Relaxed point defects in S2BrPZn4 (Pmn21)

Each is one defect in a periodic cell, named by the atoms that it adds and removes. Nearby atoms may have rearranged, and its site needn't be the most stable one. Unless it was free, the lattice is the bulk crystal's, which may come from another functional.

One Br vacancy (Br7P8S16Zn32, charge +1), relaxed in r2SCAN:
63
Lattice="7.7869 6.8189 -6.4329 7.7869 -6.8189 -6.4329 -7.7869 6.8189 -6.4329" pbc="T T T"
Zn 7.79 5.705 -16.585
S 5.841 4.495 -16.068
S 9.744 4.501 -16.066
Br 3.893 7.964 -16.075
Zn 7.79 1.484 -13.855
Zn 2.405 4.328 -13.861
Zn 2.208 11.32 -13.762
Zn 5.587 4.511 -13.735
Zn 9.998 4.515 -13.732
Zn 3.912 1.11 -13.37
Zn 11.665 1.109 -13.368
Zn 3.884 7.93 -13.42
S 1.934 2.313 -12.871
S 5.845 2.345 -12.872
S 9.735 2.348 -12.872
P 3.846 5.723 -12.851
Br 7.791 5.668 -12.86
S 1.955 9.168 -12.858
Br 0.006 12.496 -12.856
Zn 3.874 -1.432 -10.63
Zn 11.708 -1.435 -10.627
Zn 3.896 5.391 -10.594
Zn -1.689 2.339 -10.537
Zn 1.694 2.334 -10.537
Zn 6.092 2.335 -10.546
Zn 9.486 2.335 -10.547
Zn -1.709 9.164 -10.528
Zn 1.722 9.17 -10.522
Zn 7.793 5.707 -10.152
Zn 7.79 -1.109 -10.106
Zn 0.007 5.701 -9.823
S 5.833 -2.344 -9.676
S 9.747 -2.342 -9.675
P 0.001 1.104 -9.673
S 5.843 4.488 -9.654
S 9.742 4.487 -9.656
P 0.006 7.943 -9.679
Br 3.901 1.145 -9.642
P 7.79 1.113 -9.644
S -1.947 4.48 -9.632
S 1.957 4.477 -9.632
Br -3.883 7.958 -9.641
Br 3.892 7.96 -9.641
Zn 7.791 1.701 -7.469
Zn 7.789 -5.404 -7.428
Zn 5.391 -2.492 -7.428
Zn 0.005 1.436 -7.426
Zn -2.208 4.454 -7.293
Zn 2.221 4.456 -7.293
Zn 5.591 4.503 -7.327
Zn 3.907 1.113 -6.986
S 5.858 -4.508 -6.438
P 3.954 -1.094 -6.419
S -1.945 2.3 -6.45
S 1.951 2.303 -6.447
S 5.838 2.348 -6.428
P -3.886 5.717 -6.442
Br 0.005 5.674 -6.399
P 3.898 5.717 -6.438
Zn 3.903 -1.429 -4.162
Zn -1.692 2.315 -4.131
Zn 1.702 2.316 -4.127
P 0.004 1.105 -3.24

One Br vacancy (Br7P8S16Zn32, charge -1), relaxed in r2SCAN:
63
Lattice="7.7869 6.8189 -6.4329 7.7869 -6.8189 -6.4329 -7.7869 6.8189 -6.4329" pbc="T T T"
Zn 7.792 5.669 -16.525
S 5.802 4.474 -16.078
S 9.783 4.478 -16.078
Br 3.889 7.97 -16.076
Zn 7.79 1.496 -13.881
Zn 5.266 4.446 -13.792
Zn 10.321 4.446 -13.793
Zn 2.205 11.314 -13.797
Zn 1.303 4.771 -13.507
Zn 3.84 1.13 -13.351
Zn 11.74 1.13 -13.352
Zn 3.882 7.852 -13.318
S 5.82 2.348 -12.903
S 9.761 2.349 -12.904
S 1.922 2.36 -12.859
P 3.515 5.642 -12.925
Br 7.791 5.649 -12.877
S 1.94 9.161 -12.894
Br 0.006 12.449 -12.844
Zn 3.846 5.366 -10.685
Zn 3.961 -1.467 -10.633
Zn 11.622 -1.465 -10.627
Zn -1.668 2.281 -10.566
Zn 1.675 2.282 -10.566
Zn 6.082 2.352 -10.572
Zn 9.499 2.355 -10.575
Zn -1.714 9.153 -10.554
Zn 1.726 9.158 -10.554
Zn 7.79 5.731 -10.245
Zn 7.793 -1.132 -10.141
Zn 0.006 5.668 -9.99
P 7.792 1.12 -9.703
S 5.82 4.512 -9.707
S 9.761 4.514 -9.706
P 0.007 7.922 -9.709
Br -3.884 7.956 -9.652
Br 3.891 7.955 -9.652
S 5.867 -2.313 -9.624
S 9.717 -2.313 -9.622
P 0.004 1.069 -9.621
Br 3.904 1.148 -9.643
S -1.932 4.443 -9.633
S 1.941 4.443 -9.629
Zn 7.788 1.548 -7.479
Zn 7.791 -5.372 -7.373
Zn 0.004 1.357 -7.362
Zn 5.593 4.497 -7.364
Zn -2.209 4.433 -7.307
Zn 2.223 4.436 -7.302
Zn 6.491 -2.052 -7.074
Zn 3.909 1.033 -6.885
P 4.281 -1.175 -6.491
S 5.851 2.343 -6.461
P -3.893 5.711 -6.454
Br 0.006 5.673 -6.477
S 5.872 -4.46 -6.426
S -1.955 2.273 -6.415
S 1.962 2.275 -6.415
P 3.906 5.712 -6.447
Zn 3.946 -1.454 -4.252
Zn -1.656 2.389 -4.077
Zn 1.664 2.389 -4.076
P 0.004 1.102 -3.201

One S vacancy (Br8P8S15Zn32, charge +2), relaxed in r2SCAN:
63
Lattice="7.7869 6.8189 -6.4329 7.7869 -6.8189 -6.4329 -7.7869 6.8189 -6.4329" pbc="T T T"
Zn 7.824 5.673 -16.568
S 5.846 4.5 -16.114
S 9.75 4.474 -16.087
Br 3.899 7.959 -16.051
Zn 2.147 5.068 -13.985
Zn 7.866 1.48 -13.87
Zn 5.591 4.5 -13.824
Zn 9.998 4.495 -13.762
Zn 2.19 11.268 -13.824
Zn 4.5 0.827 -13.599
Zn 11.605 1.114 -13.364
Zn 3.897 7.931 -13.35
S 5.928 2.383 -12.87
S 9.734 2.36 -12.856
Br -0.005 5.627 -12.851
Br 7.785 5.661 -12.865
S 1.942 9.148 -12.881
Br -0.006 12.503 -12.851
P 3.934 5.699 -12.835
Zn 3.899 -1.465 -10.599
Zn 11.724 -1.387 -10.645
Zn 3.897 5.4 -10.577
Zn 1.701 9.15 -10.556
Zn -1.668 9.176 -10.562
Zn -1.708 2.349 -10.503
Zn 9.483 2.323 -10.536
Zn 6.131 2.373 -10.524
Zn 7.729 -1.087 -10.239
Zn 7.809 5.684 -10.208
Zn -0.026 5.707 -10.118
Zn 1.756 2.322 -9.86
S 5.844 -2.348 -9.672
S 9.721 -2.269 -9.726
P 7.788 1.103 -9.654
S 5.846 4.51 -9.668
S 9.739 4.48 -9.682
P 0.004 7.928 -9.673
P -0.05 1.066 -9.648
Br 3.928 1.141 -9.636
S -1.956 4.485 -9.636
S 1.956 4.539 -9.6
Br -3.879 7.977 -9.62
Br 3.896 7.954 -9.639
Zn 5.569 -2.323 -7.371
Zn -0.025 1.372 -7.367
Zn 7.772 1.477 -7.415
Zn -2.238 4.432 -7.312
Zn 5.564 4.463 -7.35
Zn 2.174 4.506 -7.241
Zn 3.899 1.117 -6.869
P 3.908 5.725 -6.456
S 5.758 -4.459 -6.393
P 3.902 -1.103 -6.444
S -1.944 2.308 -6.429
S 1.922 2.324 -6.404
S 5.84 2.343 -6.44
P -3.948 5.672 -6.419
Br -0.036 5.686 -6.444
Zn 3.898 -1.485 -4.21
Zn -1.698 2.321 -4.116
Zn 1.698 2.366 -4.057
P 0.016 1.082 -3.247
Zn -0.568 1.119 -1.102

One S vacancy (Br8P8S15Zn32, charge -2), relaxed in r2SCAN:
63
Lattice="7.7869 6.8189 -6.4329 7.7869 -6.8189 -6.4329 -7.7869 6.8189 -6.4329" pbc="T T T"
Zn 7.764 5.754 -16.64
S 5.835 4.501 -16.095
S 9.725 4.503 -16.072
Br 3.965 7.964 -16.088
Zn 7.76 1.438 -13.797
Zn 5.48 4.391 -13.768
Zn 9.897 4.493 -13.737
Zn 2.207 11.313 -13.676
Zn 1.863 4.07 -13.592
Zn 11.691 1.119 -13.392
Zn 3.847 7.747 -13.357
P 3.662 5.492 -12.951
Br 7.692 5.7 -12.881
Br -0.001 12.396 -12.86
S 5.841 2.29 -12.817
S 9.726 2.325 -12.849
S 1.987 9.118 -12.849
Zn 3.598 1.273 -12.579
Zn 1.888 2.203 -11.167
Zn 11.669 -1.471 -10.687
Zn 3.853 5.26 -10.692
Zn 3.918 -1.469 -10.616
Zn -1.626 2.383 -10.604
Zn 6.172 2.349 -10.516
Zn 9.537 2.359 -10.51
Zn -1.717 9.135 -10.511
Zn 1.705 9.163 -10.518
Zn 7.854 -1.114 -10.127
Zn 0.026 5.718 -10.12
Zn 7.801 5.782 -10.021
P 0.161 1.184 -9.865
S 1.913 4.382 -9.756
S 5.875 -2.346 -9.656
S 9.781 -2.33 -9.7
S 5.84 4.51 -9.664
Br 3.916 7.956 -9.685
P 7.861 1.115 -9.624
S -1.946 4.498 -9.623
S 9.743 4.507 -9.601
P 0.013 7.942 -9.616
Br 4.116 1.006 -9.437
Zn 0.047 1.482 -7.594
Zn 8.055 -4.523 -7.482
Zn 7.785 1.447 -7.364
Zn 2.227 4.437 -7.447
Zn 5.506 -2.329 -7.322
Zn -2.236 4.457 -7.29
Zn 5.608 4.5 -7.325
Zn 3.923 1.079 -6.894
S 5.816 -4.467 -6.477
S -1.956 2.228 -6.501
S 1.946 2.318 -6.499
P 3.871 5.711 -6.504
P 3.814 -1.134 -6.391
S 5.839 2.356 -6.413
Br 0.008 5.637 -6.432
P -3.883 5.77 -6.423
Br 7.606 -0.934 -6.339
Zn -1.62 2.318 -4.159
Zn 1.704 2.356 -4.172
Zn 3.902 -1.391 -4.131
Br 3.9 1.157 -3.242
P 0.054 1.183 -3.122

One P vacancy (Br8P7S16Zn32, charge +3), relaxed in r2SCAN:
63
Lattice="7.7869 6.8189 -6.4329 7.7869 -6.8189 -6.4329 -7.7869 6.8189 -6.4329" pbc="T T T"
Zn 7.787 4.986 -16.858
S 5.765 4.485 -16.069
S 9.808 4.484 -16.07
Br 4.014 7.977 -16.069
Zn 7.789 1.43 -13.853
Zn 2.181 4.517 -13.787
Zn 2.249 11.253 -13.787
Zn 5.554 4.451 -13.725
Zn 10.025 4.45 -13.728
Zn 3.961 1.083 -13.407
Zn 11.62 1.082 -13.406
Zn 3.859 7.896 -13.319
S 1.968 2.307 -12.945
S 5.859 2.322 -12.868
S 9.719 2.32 -12.871
Br 0.001 5.652 -12.865
P 3.88 5.687 -12.853
Br 7.791 5.678 -12.911
S 1.943 9.142 -12.875
Br 0.001 12.534 -12.776
Zn -2.268 2.707 -10.784
Zn 2.279 2.712 -10.781
Zn 3.934 -1.453 -10.674
Zn 11.641 -1.454 -10.677
Zn 6.138 2.358 -10.555
Zn 9.447 2.355 -10.557
Zn 3.923 5.464 -10.587
Zn -1.739 9.113 -10.552
Zn 1.747 9.111 -10.555
Zn 0.001 5.779 -10.263
Zn 7.79 -1.096 -10.179
Zn 7.788 5.7 -10.053
S 5.841 -2.298 -9.658
S 9.737 -2.299 -9.657
S 5.838 4.493 -9.659
S 9.739 4.492 -9.657
P 0.005 7.962 -9.67
P 7.792 1.106 -9.649
Br 3.778 1.159 -9.64
S -1.916 4.558 -9.619
S 1.922 4.562 -9.62
Br -3.895 7.957 -9.634
Br 3.899 7.957 -9.63
Zn 7.792 -5.38 -7.439
Zn 5.608 -2.299 -7.356
Zn 7.791 1.437 -7.405
Zn 5.542 4.43 -7.355
Zn -2.153 4.507 -7.277
Zn 2.155 4.508 -7.279
Zn 3.934 1.077 -6.891
S 5.83 -4.513 -6.518
P -3.894 5.703 -6.465
P 3.899 5.701 -6.469
P 3.91 -1.13 -6.418
Zn 0.003 1.31 -6.405
S -1.994 2.332 -6.417
S 2 2.332 -6.416
S 5.851 2.32 -6.44
Br 0.001 5.669 -6.424
Zn 3.867 -1.357 -4.152
Zn -1.756 2.377 -4.05
Zn 1.757 2.376 -4.049
P 0 1.132 -3.272

One P vacancy (Br8P7S16Zn32, charge -3), relaxed in r2SCAN:
63
Lattice="7.7869 6.8189 -6.4329 7.7869 -6.8189 -6.4329 -7.7869 6.8189 -6.4329" pbc="T T T"
S 5.856 4.583 -16.075
Br 3.932 7.963 -16.05
S 9.861 4.464 -15.99
Zn 7.796 1.458 -13.802
Zn 2.214 4.491 -13.848
Zn 5.549 4.458 -13.807
Zn 10.035 4.417 -13.682
Zn 2.128 11.346 -13.695
Zn 3.84 1.101 -13.384
Zn 3.861 7.937 -13.375
Zn 11.771 1.087 -13.338
S 1.926 2.352 -13.056
S 5.803 2.292 -12.869
P 3.873 5.705 -12.871
S 9.779 2.259 -12.815
Br 0.003 5.697 -12.844
S 1.905 9.16 -12.849
Br 7.788 5.353 -12.722
Zn 1.104 1.864 -10.856
Zn 11.721 -1.485 -10.629
Zn 3.774 5.265 -10.631
Zn 3.948 -1.408 -10.539
Zn 6.094 2.326 -10.538
Zn 9.579 2.318 -10.476
Zn 1.711 9.213 -10.511
Zn -1.669 9.294 -10.486
Zn 7.8 -1.079 -10.16
Zn 7.75 5.671 -10.188
Zn -1.119 2.517 -10.138
Zn 0.042 5.746 -10.051
S 9.714 -2.342 -9.739
S 1.87 4.369 -9.696
S 5.782 4.47 -9.657
S 5.895 -2.336 -9.623
Zn 0.848 -0.201 -9.641
Br 4.044 1.107 -9.572
P 7.821 1.138 -9.641
S 9.74 4.498 -9.608
S -2.002 4.684 -9.556
Br 3.877 7.92 -9.635
P 0.007 7.989 -9.634
Zn -0.326 1.272 -8.049
Zn 7.733 -5.369 -7.519
Zn 7.754 1.438 -7.379
Zn 2.242 4.396 -7.41
Zn 5.58 -2.415 -7.282
Zn -2.275 4.497 -7.265
Zn 5.598 4.484 -7.316
Zn 3.861 1.118 -6.933
S 1.88 2.275 -6.578
P 3.861 5.676 -6.455
Br 7.733 5.682 -6.523
S 5.878 -4.519 -6.396
P 3.92 -1.111 -6.409
S 5.834 2.329 -6.397
S -2.03 2.351 -6.44
P -3.949 5.729 -6.362
Br -0.016 5.7 -6.401
Zn 1.628 2.333 -4.286
Zn 3.874 -1.378 -4.154
Zn -1.741 2.331 -4.158
P -0.028 1.09 -3.33
Br 3.862 1.19 -3.235

One P vacancy (Br8P7S16Zn32, charge +1), relaxed in r2SCAN:
63
Lattice="7.7869 6.8189 -6.4329 7.7869 -6.8189 -6.4329 -7.7869 6.8189 -6.4329" pbc="T T T"
Zn 7.789 5 -16.832
S 5.768 4.467 -16.06
S 9.809 4.467 -16.063
Br 4.102 7.993 -16.093
Zn 7.79 1.439 -13.804
Zn 2.181 4.44 -13.704
Zn 5.648 4.505 -13.684
Zn 9.932 4.507 -13.687
Zn 2.242 11.259 -13.747
Zn 3.935 7.908 -13.423
Zn 3.844 1.152 -13.252
Zn 11.735 1.154 -13.251
Br 7.791 5.802 -13.082
P 3.891 5.697 -12.882
S 1.98 9.12 -12.869
S 5.838 2.333 -12.842
S 9.74 2.335 -12.841
Br 0.002 5.694 -12.841
Br 0.003 12.473 -12.776
S 1.854 2.318 -12.69
Zn 3.95 -1.428 -10.621
Zn 11.628 -1.428 -10.622
Zn 3.894 5.389 -10.629
Zn 6.108 2.341 -10.527
Zn 9.471 2.341 -10.526
Zn -1.785 9.081 -10.535
Zn 1.79 9.078 -10.533
Zn -1.356 2.381 -10.327
Zn 1.359 2.382 -10.325
Zn 7.791 -1.129 -10.115
Zn 7.789 5.71 -10.063
Zn 0.001 5.793 -10.131
Br 3.689 1.174 -9.66
S 5.847 -2.37 -9.637
S 9.734 -2.369 -9.634
P 7.789 1.095 -9.624
S -1.917 4.545 -9.633
S 1.921 4.547 -9.635
S 5.836 4.489 -9.642
S 9.743 4.49 -9.643
P 0.001 7.999 -9.637
Br 3.939 7.957 -9.629
Zn 0.003 1.795 -7.983
Zn 7.79 -5.238 -7.452
Zn 7.79 1.431 -7.37
Zn 5.61 -2.377 -7.275
Zn 5.549 4.442 -7.313
Zn -2.198 4.542 -7.313
Zn 2.201 4.542 -7.316
Zn 3.858 1.092 -6.99
S -1.876 2.336 -6.59
S 1.88 2.337 -6.588
P 3.902 -1.12 -6.45
S 5.814 2.301 -6.437
P -3.905 5.736 -6.428
Br 0.002 5.7 -6.387
P 3.908 5.737 -6.429
S 5.938 -4.499 -6.26
Zn 3.899 -1.428 -4.196
Zn -1.657 2.335 -4.227
Zn 1.662 2.337 -4.224
P 0.002 1.124 -3.247
Br 3.854 1.141 -3.195

One P vacancy (Br8P7S16Zn32, charge +2, atomic moments summing to 0.5 μB), relaxed in r2SCAN:
63
Lattice="7.7869 6.8189 -6.4329 7.7869 -6.8189 -6.4329 -7.7869 6.8189 -6.4329" pbc="T T T"
Zn 7.789 4.753 -16.946
S 9.842 4.5 -16.051
Br 3.997 7.97 -16.084
S 5.738 4.497 -16.047
Zn 7.791 1.45 -13.842
Zn 2.189 4.506 -13.783
Zn 2.226 11.264 -13.769
Zn 5.543 4.453 -13.718
Zn 10.032 4.45 -13.722
Zn 3.953 1.085 -13.405
Zn 11.625 1.084 -13.407
Zn 3.874 7.91 -13.323
S 1.957 2.295 -12.978
S 5.855 2.32 -12.86
S 9.726 2.32 -12.857
Br 7.789 5.601 -12.914
Br 0.004 5.658 -12.854
S 1.948 9.142 -12.867
P 3.872 5.698 -12.845
Br 0.004 12.547 -12.806
Zn -2.376 2.779 -10.847
Zn 2.382 2.78 -10.848
Zn 3.931 -1.428 -10.671
Zn 11.648 -1.43 -10.667
Zn 3.914 5.439 -10.587
Zn -1.715 9.151 -10.556
Zn 1.72 9.152 -10.554
Zn 6.118 2.349 -10.543
Zn 9.459 2.35 -10.542
Zn 7.789 -1.084 -10.186
Zn 0.001 5.785 -10.228
Zn 7.791 5.667 -10.103
S 5.843 -2.28 -9.654
S 9.734 -2.279 -9.654
P 0.002 7.971 -9.66
P 7.788 1.116 -9.633
Br 3.795 1.151 -9.649
S 5.835 4.494 -9.647
S 9.748 4.496 -9.65
S -1.911 4.571 -9.613
S 1.914 4.572 -9.616
Br -3.889 7.963 -9.631
Br 3.896 7.963 -9.634
Zn 7.789 -5.444 -7.518
Zn 7.79 1.441 -7.383
Zn 5.604 -2.314 -7.35
Zn 5.565 4.449 -7.333
Zn -2.155 4.495 -7.28
Zn 2.159 4.496 -7.282
Zn 3.917 1.088 -6.886
S 5.834 -4.525 -6.544
P -3.892 5.701 -6.471
P 3.894 5.701 -6.466
P 3.918 -1.125 -6.415
S -1.992 2.336 -6.432
S 1.997 2.337 -6.434
S 5.844 2.324 -6.437
Br 0.003 5.679 -6.409
Zn 0.003 1.264 -6.047
Zn 3.881 -1.377 -4.156
Zn -1.808 2.407 -4.07
Zn 1.815 2.407 -4.071
P 0.004 1.127 -3.421

One P vacancy (Br8P7S16Zn32, charge -2, atomic moments summing to 0.5 μB), relaxed in r2SCAN:
63
Lattice="7.7869 6.8189 -6.4329 7.7869 -6.8189 -6.4329 -7.7869 6.8189 -6.4329" pbc="T T T"
Br 4.016 7.982 -16.099
S 5.84 4.527 -16.031
S 9.735 4.529 -16.032
Zn 7.786 6.075 -15.691
Zn 7.789 1.445 -13.798
Zn 2.205 4.414 -13.761
Zn 5.551 4.414 -13.724
Zn 10.026 4.416 -13.725
Zn 2.153 11.303 -13.713
Zn 3.937 7.931 -13.423
Zn 3.857 1.059 -13.344
Zn 11.715 1.058 -13.35
P 3.874 5.702 -12.882
S 1.953 9.13 -12.851
S 1.926 2.286 -12.847
S 5.81 2.262 -12.833
S 9.767 2.265 -12.833
Br 0.002 5.669 -12.839
Br 7.789 5.354 -12.688
Zn 3.888 -1.465 -10.572
Zn 11.689 -1.468 -10.572
Zn -1.172 2.662 -10.609
Zn 1.169 2.658 -10.587
Zn 3.922 5.428 -10.621
Zn 6.044 2.297 -10.499
Zn 9.535 2.294 -10.499
Zn -1.701 9.233 -10.52
Zn 1.702 9.234 -10.519
Zn 7.789 -1.116 -10.122
Zn 7.79 5.654 -10.132
Zn 0.001 5.794 -10.09
S 5.863 -2.382 -9.675
S 9.715 -2.381 -9.672
Br 3.783 1.161 -9.664
Br 3.927 7.976 -9.662
P 7.789 1.105 -9.626
S 5.815 4.461 -9.618
S 9.763 4.459 -9.619
S -1.982 4.63 -9.614
S 1.986 4.633 -9.613
P 0.001 8.013 -9.632
Zn 0.013 1.485 -8.307
Zn 7.791 -5.395 -7.468
Zn 7.792 1.427 -7.366
Zn 5.584 -2.404 -7.332
Zn -2.235 4.426 -7.303
Zn 2.24 4.425 -7.302
Zn 5.641 4.483 -7.278
Zn 3.861 1.11 -6.987
S -1.853 2.257 -6.622
S 1.866 2.256 -6.616
S 5.86 -4.536 -6.429
P 3.917 -1.118 -6.448
S 5.843 2.309 -6.419
P -3.903 5.664 -6.396
Br 0.002 5.677 -6.405
P 3.908 5.664 -6.396
Br 7.791 5.701 -6.446
Zn -1.654 2.297 -4.286
Zn 1.664 2.296 -4.281
Zn 3.869 -1.392 -4.186
P 0.003 1.084 -3.293
Br 3.866 1.154 -3.219

One interstitial Br atom (Br9P8S16Zn32, charge +1), relaxed in r2SCAN:
65
Lattice="7.7869 6.8189 -6.4329 7.7869 -6.8189 -6.4329 -7.7869 6.8189 -6.4329" pbc="T T T"
Zn 7.789 5.784 -16.615
S 5.78 4.729 -16.059
S 9.801 4.733 -16.061
Zn 2.288 4.32 -13.86
Zn 2.183 11.34 -13.812
Zn 7.792 1.449 -13.746
Zn 5.58 4.527 -13.739
Zn 10.001 4.528 -13.741
Zn 3.957 1.079 -13.47
Zn 11.621 1.078 -13.47
Zn 3.846 7.877 -13.388
S 1.99 2.214 -12.927
S 5.832 2.355 -12.899
S 9.749 2.357 -12.898
P 3.825 5.673 -12.885
Br 7.791 5.66 -12.873
S 1.955 9.193 -12.901
Br 0.002 12.467 -12.861
Br 0.009 6.807 -10.897
Zn 3.952 -1.337 -10.663
Zn 11.633 -1.336 -10.663
Zn -1.779 2.193 -10.627
Zn 1.784 2.191 -10.625
Zn 6.089 2.349 -10.578
Zn 9.491 2.349 -10.577
Zn 3.908 5.383 -10.649
Zn -1.84 9.507 -10.615
Zn 1.841 9.512 -10.614
Zn 7.789 5.709 -10.186
S 5.79 -2.399 -9.759
S 9.792 -2.398 -9.758
Zn 7.791 -1.172 -9.751
P 7.79 1.114 -9.719
P 0.001 1.159 -9.694
S 5.851 4.497 -9.693
S 9.727 4.498 -9.694
Br -3.79 7.968 -9.7
Br 3.792 7.968 -9.699
Br 3.968 1.107 -9.645
Br 11.611 1.107 -9.644
S -2.141 4.249 -9.59
S 2.149 4.246 -9.589
P 0.001 8.628 -9.598
Zn 0.004 4.906 -9.376
Zn 7.789 1.618 -7.503
Zn 7.79 -5.43 -7.418
Zn 5.504 -2.499 -7.428
Zn 0.002 1.371 -7.435
Zn 5.607 4.519 -7.378
Zn -2.391 4.269 -7.278
Zn 2.395 4.269 -7.276
Br 7.789 -1.507 -7.049
Zn 3.942 1.057 -6.956
Br 0.002 5.719 -6.892
S 5.802 -4.606 -6.495
P 3.968 -1.146 -6.451
S 5.835 2.371 -6.468
P -3.901 5.711 -6.477
P 3.905 5.71 -6.477
S -1.949 2.196 -6.438
S 1.952 2.196 -6.437
Zn 3.884 -1.436 -4.216
Zn -1.695 2.274 -4.131
Zn 1.7 2.276 -4.131
P 0.003 1.086 -3.23

One interstitial Br atom (Br9P8S16Zn32, charge -1), loosely relaxed in r2SCAN:
65
Lattice="7.7869 6.8189 -6.4329 7.7869 -6.8189 -6.4329 -7.7869 6.8189 -6.4329" pbc="T T T"
Zn 7.77 5.844 -16.323
S 5.855 4.518 -16.083
Br 3.906 7.963 -16.072
S 9.731 4.507 -16.021
Zn 7.797 1.446 -13.87
Zn 2.223 4.677 -13.806
Zn 2.47 11.171 -13.839
Zn 9.95 4.429 -13.702
Zn 5.664 4.466 -13.734
Zn 11.749 1.136 -13.378
Zn 3.826 1.158 -13.335
Zn 4.044 7.968 -13.324
S 5.855 2.3 -12.904
S 9.743 2.27 -12.882
P 3.986 5.771 -12.948
S 2.047 2.602 -12.837
Br 0.012 5.704 -12.849
Br 7.808 5.651 -12.784
S 2.094 9.063 -12.827
Br 0.712 -0.194 -12.12
Zn 3.745 5.374 -10.748
Zn 3.868 -1.428 -10.593
Zn 11.697 -1.414 -10.598
Zn 6.067 2.347 -10.584
Zn 9.497 2.35 -10.568
Zn -1.726 9.189 -10.56
Zn 1.629 2.349 -10.513
Zn -1.672 2.37 -10.476
Zn 1.714 9.208 -10.534
Zn 0.02 5.764 -10.184
Zn 7.777 -1.044 -10.095
S 5.601 4.466 -9.801
S 9.931 4.477 -9.758
Zn 7.763 5.612 -9.844
S 9.719 -2.282 -9.667
P -0.004 7.979 -9.692
S 5.856 -2.292 -9.616
Br 3.847 1.13 -9.648
P 7.778 1.176 -9.644
S -1.892 4.544 -9.617
S 1.916 4.539 -9.614
Br -3.892 7.989 -9.589
Br 3.896 8.004 -9.587
P -0.032 1.256 -9.375
Zn 5.283 4.276 -7.453
Br 7.725 4.37 -7.488
Zn 7.772 1.721 -7.43
Zn 7.872 -5.256 -7.287
Zn 5.633 -2.29 -7.3
Zn -2.104 4.574 -7.288
Zn 2.203 4.55 -7.291
Zn -0.012 1.629 -7.184
Zn 3.74 1.041 -6.919
P 3.872 -1.147 -6.473
S 5.858 -4.421 -6.371
S 5.657 2.188 -6.405
P -3.826 5.745 -6.419
Br 0.051 5.725 -6.394
P 3.93 5.743 -6.415
S 1.96 2.411 -6.31
S -1.938 2.456 -6.274
Zn 4.02 -1.434 -4.246
Zn -1.675 2.342 -3.95
Zn 1.69 2.328 -3.983
P 0.008 1.074 -3.091

One interstitial S atom (Br8P8S17Zn32, charge -2), loosely relaxed in r2SCAN:
65
Lattice="7.7869 6.8189 -6.4329 7.7869 -6.8189 -6.4329 -7.7869 6.8189 -6.4329" pbc="T T T"
Zn 7.835 5.741 -16.615
S 5.826 4.595 -16.164
S 9.684 4.404 -16.086
Zn 7.959 1.553 -14.025
Zn 2.179 4.5 -13.837
Zn 5.595 4.496 -13.834
Zn 10.015 4.527 -13.765
Zn 2.2 11.386 -13.684
Zn 11.668 1.119 -13.453
Zn 3.883 7.946 -13.404
S 1.634 2.417 -13.066
S 6.139 2.415 -13.058
Zn 3.889 1.33 -12.96
P 3.887 5.733 -12.963
S 9.785 2.355 -12.878
Br 7.819 5.757 -12.903
S 1.946 9.183 -12.93
Br -0.007 12.512 -12.847
S 3.884 2.584 -11.024
Zn 3.881 4.909 -10.84
Zn 11.671 -1.369 -10.704
Zn 3.883 -1.511 -10.592
Zn -1.661 2.323 -10.562
Zn 9.426 2.319 -10.565
Zn 1.654 2.445 -10.618
Zn 6.111 2.441 -10.606
Zn 1.718 9.116 -10.613
Zn -1.759 9.243 -10.542
Zn 7.72 -1.084 -10.183
Zn -0.116 5.767 -10.156
Zn 7.873 5.767 -10.157
P -0.038 7.973 -9.791
S 5.869 -2.419 -9.658
S 9.73 -2.226 -9.733
P 0.055 1.138 -9.679
P 7.714 1.133 -9.676
Br 11.671 1.186 -9.691
Br 3.885 8.036 -9.671
S -1.943 4.445 -9.575
S 9.699 4.442 -9.573
S 1.792 4.643 -9.648
S 5.97 4.64 -9.648
Br 3.89 0.367 -9.043
Zn 7.597 -5.258 -7.595
Zn 0.031 1.47 -7.423
Zn 7.737 1.471 -7.418
Zn 2.174 4.509 -7.384
Zn 5.603 4.51 -7.383
Zn 5.547 -2.295 -7.333
Zn -2.214 4.567 -7.252
Zn 3.884 1.038 -6.681
Br 7.739 -1.062 -6.469
S -1.966 2.364 -6.501
P 3.887 5.728 -6.521
S 5.768 -4.469 -6.444
S 1.955 2.37 -6.443
S 5.813 2.372 -6.439
Br -0.006 5.7 -6.416
P -3.901 5.83 -6.389
P 3.887 -1.197 -6.221
Zn -1.736 2.294 -4.187
Zn 1.742 2.422 -4.112
Zn 3.876 -1.619 -4.037
P 0.02 1.153 -3.359
Br 3.884 1.237 -3.214
